Relaxed surfaces of TiCa6O8 (Fm-3m)

Miller indices refer to the conventional cell with roughly a = 9.4 Å. A slab's termination, or an adsorbate's site, needn't be the most stable one. Unless it was free, the lattice is the bulk crystal's, which may come from another functional.

A (100) slab (18 Ca, 24 O and 3 Ti atoms), relaxed in r2SCAN with the first 15 atoms held:
45
Lattice="6.6579 0 0 0 6.6579 0 0 0 27.1372" pbc="T T F"
Ca 3.329 0 12.218
O 1.91 1.91 12.218
O 4.748 1.91 12.218
Ca 0 3.329 12.218
Ti 3.329 3.329 12.218
O 1.91 4.748 12.218
O 4.748 4.748 12.218
O 3.329 3.329 14.224
O 3.329 0 14.572
Ca 1.664 1.664 14.572
Ca 4.993 1.664 14.572
O 0 3.329 14.572
Ca 1.664 4.993 14.572
Ca 4.993 4.993 14.572
O 0 0 14.919
Ca 3.329 0 7.415
Ca 0 3.329 7.415
O 1.371 1.371 7.573
O 5.287 1.371 7.573
O 1.371 5.287 7.573
O 5.287 5.287 7.573
Ti 0 0 7.798
O 0 0 9.656
O 3.329 0 9.827
O 0 3.329 9.827
Ca 1.689 1.689 9.858
Ca 4.969 1.689 9.858
Ca 1.689 4.969 9.858
Ca 4.969 4.969 9.858
O 3.329 3.329 10.217
Ti 0 0 16.934
Ca 3.329 0 16.923
O 1.414 1.414 16.926
O 5.244 1.414 16.926
Ca 0 3.329 16.923
O 1.414 5.244 16.926
O 5.244 5.244 16.926
O 0 0 18.976
O 3.329 0 19.229
Ca 1.703 1.703 19.22
Ca 4.955 1.703 19.22
O 0 3.329 19.229
Ca 1.703 4.955 19.22
Ca 4.955 4.955 19.22
O 3.329 3.329 19.459

A (111) slab (24 Ca, 32 O and 4 Ti atoms), relaxed in r2SCAN:
60
Lattice="6.6579 0 0 0 11.5318 0 0 0 25.8923" pbc="T T F"
Ca 1.639 1.139 7.768
Ca 1.91 6.593 7.815
Ca 6.543 9.654 7.775
O 0.213 7.752 8.705
O 1.49 10.707 8.747
O 3.176 1.852 8.943
O 0.059 1.643 9.099
O 3.287 7.462 9.139
O 5.261 10.586 9.127
O 1.84 5.006 9.156
O 4.741 5.007 9.214
Ca 4.943 2.885 9.926
Ca 3.368 11.482 10.111
Ca 6.622 5.796 10.246
Ca 4.973 8.551 10.239
Ti 6.587 0.067 10.295
Ca 1.689 2.959 10.271
Ti 3.421 5.705 10.25
Ca 1.69 8.627 10.307
O 1.4 0.761 11.345
O 5.229 0.805 11.324
O 3.306 4.139 11.397
O 0.034 9.91 11.365
O 4.732 6.606 11.45
O 1.828 6.66 11.48
O 6.623 3.85 11.558
O 3.354 9.61 11.6
Ca 6.607 1.972 12.914
Ca 4.945 4.726 12.939
Ca 1.686 10.618 12.935
Ca 1.616 4.884 12.953
Ca 3.278 7.637 12.979
Ca 5.015 10.524 12.957
O 0.025 0 14.293
O 3.294 5.76 14.334
O 5.157 2.95 14.413
O 1.403 3.004 14.442
O 6.635 5.471 14.496
O 4.728 8.849 14.547
O 3.363 11.231 14.527
O 1.9 8.805 14.569
Ca 5.019 0.983 15.585
Ca 3.293 3.813 15.646
Ti 0.092 3.905 15.642
Ca 5.018 6.651 15.622
Ti 3.258 9.542 15.597
Ca 1.644 1.059 15.654
Ca 0.039 9.659 15.781
Ca 1.614 6.725 15.966
O 1.412 4.603 16.679
O 5.169 4.604 16.737
O 6.616 2.148 16.754
O 3.388 7.967 16.794
O 1.932 10.556 16.765
O 6.505 7.758 16.95
O 4.819 10.435 17.145
O 3.542 1.858 17.187
Ca 5.239 3.016 18.077
Ca 4.968 8.471 18.125
Ca 3.214 11.488 18.117

A (210) slab (30 Ca, 40 O and 5 Ti atoms), relaxed in r2SCAN with the first 30 atoms held:
75
Lattice="9.4157 0 0 -4.7079 10.5271 0 0 0 24.9607" pbc="T T F"
O 4.708 3.314 10.513
Ca 2.354 3.158 10.824
Ca 7.062 3.158 10.824
O -2.006 8.422 10.824
Ti 0 8.422 10.824
O 2.006 8.422 10.824
O 0 3.003 11.134
O 0 10.216 11.721
Ca 2.354 0 11.876
Ca 7.062 0 11.876
O -2.354 5.264 11.876
Ca 0 5.264 11.876
O 2.354 5.264 11.876
Ca 4.708 5.264 11.876
O 0 0.311 12.032
O 0 7.524 12.618
Ti 0 2.105 12.929
O 2.006 2.105 12.929
O 7.409 2.105 12.929
Ca -2.354 7.369 12.929
Ca 2.354 7.369 12.929
O 4.708 7.214 13.24
O 0 3.9 13.826
Ca 2.354 4.211 13.982
Ca 7.062 4.211 13.982
O -2.354 9.474 13.982
Ca 0 9.474 13.982
O 2.354 9.474 13.982
Ca 4.708 9.474 13.982
O 4.708 4.522 14.137
O 0 2.223 7.695
Ca 2.162 2.477 7.658
Ca 7.254 2.477 7.658
O -2.319 7.512 7.705
Ca 0 7.466 7.737
O 2.319 7.512 7.705
Ca 4.708 7.511 7.66
O 4.708 2.563 7.759
O 4.708 9.468 8.634
O 2.764 4.211 8.804
O 6.651 4.211 8.804
Ca -2.452 9.419 8.817
Ca 2.452 9.419 8.817
Ti 4.708 4.091 8.874
O 0 9.339 8.991
O 4.708 5.998 9.41
Ca 4.708 1.013 9.628
Ca 0 1.056 9.635
O 2.379 1.114 9.637
O 7.037 1.114 9.637
Ca -2.356 6.293 9.623
Ca 2.356 6.293 9.623
O 0 6.654 9.88
O 0 1.185 14.777
O -2.684 6.356 15.149
O 2.684 6.356 15.149
Ca 2.305 1.093 15.159
Ca 7.111 1.093 15.159
Ti 4.708 6.347 15.157
O 4.708 0.901 15.316
O 4.708 8.147 15.883
O 2.371 3.221 16.025
Ca 4.708 3.243 16.013
O 7.045 3.221 16.025
Ca 0 3.148 16.076
Ca -2.436 8.468 16.118
Ca 2.436 8.468 16.118
O 0 8.646 16.069
O 4.708 5.349 16.817
Ti 0 10.296 16.799
Ca -2.194 5.181 17.065
Ca 2.194 5.181 17.065
O -1.784 10.415 17.19
O 1.784 10.415 17.19
O 0 4.969 17.286

A (311) slab (48 Ca, 64 O and 8 Ti atoms), relaxed in r2SCAN with the first 46 atoms held:
120
Lattice="11.5318 0 0 3.8439 12.7489 0 0 0 26.3758" pbc="T T F"
O 11.816 1.91 11.163
O 12.635 4.626 11.163
O 13.738 8.284 11.163
O 14.557 11.001 11.163
Ti 1.922 2.897 11.768
Ca 7.688 2.897 11.768
Ca 2.883 6.085 11.768
Ca 8.649 6.085 11.768
Ti 3.844 9.272 11.768
Ca 9.61 9.272 11.768
Ca 4.805 12.459 11.768
Ca 10.571 12.459 11.768
O 2.741 1.169 12.373
O 3.56 3.885 12.373
O 4.663 7.543 12.373
O 5.482 10.26 12.373
O 9.61 4.056 12.478
O 11.532 10.431 12.478
O 8.507 0.912 12.793
O 10.429 7.286 12.793
Ca 4.805 2.028 13.188
Ca 10.571 2.028 13.188
Ca 11.532 5.215 13.188
Ca 6.727 8.403 13.188
Ca 12.493 8.403 13.188
Ca 13.454 11.59 13.188
O 1.103 3.144 13.583
O 3.025 9.519 13.583
O 0 0 13.898
O 1.922 6.374 13.898
O 6.05 0.171 14.002
O 6.869 2.888 14.002
O 7.972 6.546 14.002
O 8.791 9.262 14.002
Ca 1.922 1.159 14.607
Ti 7.688 1.159 14.607
Ca 2.883 4.346 14.607
Ca 8.649 4.346 14.607
Ca 3.844 7.533 14.607
Ti 9.61 7.533 14.607
Ca 4.805 10.721 14.607
Ca 10.571 10.721 14.607
O 9.326 2.147 15.212
O 10.429 5.805 15.212
O 11.248 8.521 15.212
O 12.351 12.179 15.212
Ca 10.979 5.434 7.584
Ca 5.106 5.477 7.598
Ca 12.786 11.784 7.625
O 12.885 6.312 7.82
O 10.752 0.022 7.959
O 11.645 3.553 8.313
O 6.113 3.732 8.336
O 6.888 6.359 8.345
O 13.562 9.908 8.297
O 8.067 10.019 8.453
O 8.969 12.746 8.453
Ca 0.687 1.372 8.831
Ca 6.747 1.448 8.912
Ca 2.56 7.855 8.881
Ca 8.679 7.939 8.905
Ca 1.959 4.548 9.022
Ca 3.902 10.975 8.959
Ti 9.419 11.063 9.122
Ti 7.611 4.668 9.164
O 9.337 5.603 9.283
O 11.335 12.008 9.397
O 3.952 5.768 9.494
O 8.401 3.025 9.587
O 10.363 9.353 9.615
O 5.68 12.217 9.726
O 4.66 8.989 9.942
O 2.786 2.665 9.962
Ca 3.737 0.595 10.194
Ca 10.551 3.666 10.263
Ca 5.723 7.053 10.345
Ca 12.44 10.126 10.275
Ca 6.664 10.215 10.278
Ca 4.775 3.734 10.394
O 6.861 4.939 10.821
O 8.727 11.312 10.836
O 5.8 1.77 11.022
O 7.701 8.084 11.022
O 3.828 2.363 15.352
O 5.743 8.677 15.356
O 4.704 5.579 15.547
O 6.664 11.94 15.546
Ca 5.778 3.425 15.982
Ca 6.814 6.722 16.034
Ca 10.589 0.191 16.123
Ca 12.474 6.647 16.089
Ca 7.772 9.882 16.09
Ca 4.907 0.242 16.184
O 6.837 1.443 16.416
O 8.776 7.748 16.431
O 9.703 10.994 16.647
O 2.345 4.852 16.79
O 4.24 11.206 16.759
O 7.587 4.679 16.885
O 1.003 1.23 17.024
O 3.028 7.502 17.051
Ti 3.927 5.769 17.2
Ti 5.954 12.107 17.265
Ca 8.585 2.542 17.353
Ca 10.479 8.994 17.427
Ca 2.868 2.616 17.466
Ca 9.875 5.631 17.508
Ca 4.834 9.1 17.47
Ca 11.746 11.957 17.523
O 3.416 0.516 17.921
O 6.507 10.491 17.927
O 4.652 4.16 18.033
O 5.457 6.778 18.035
O 9.535 0.695 18.076
O 11.489 7.059 18.065
O 12.18 9.998 18.422
O 10.062 3.697 18.55
Ca 11.17 1.874 18.761
Ca 6.454 5.052 18.779
Ca 13.133 8.21 18.792
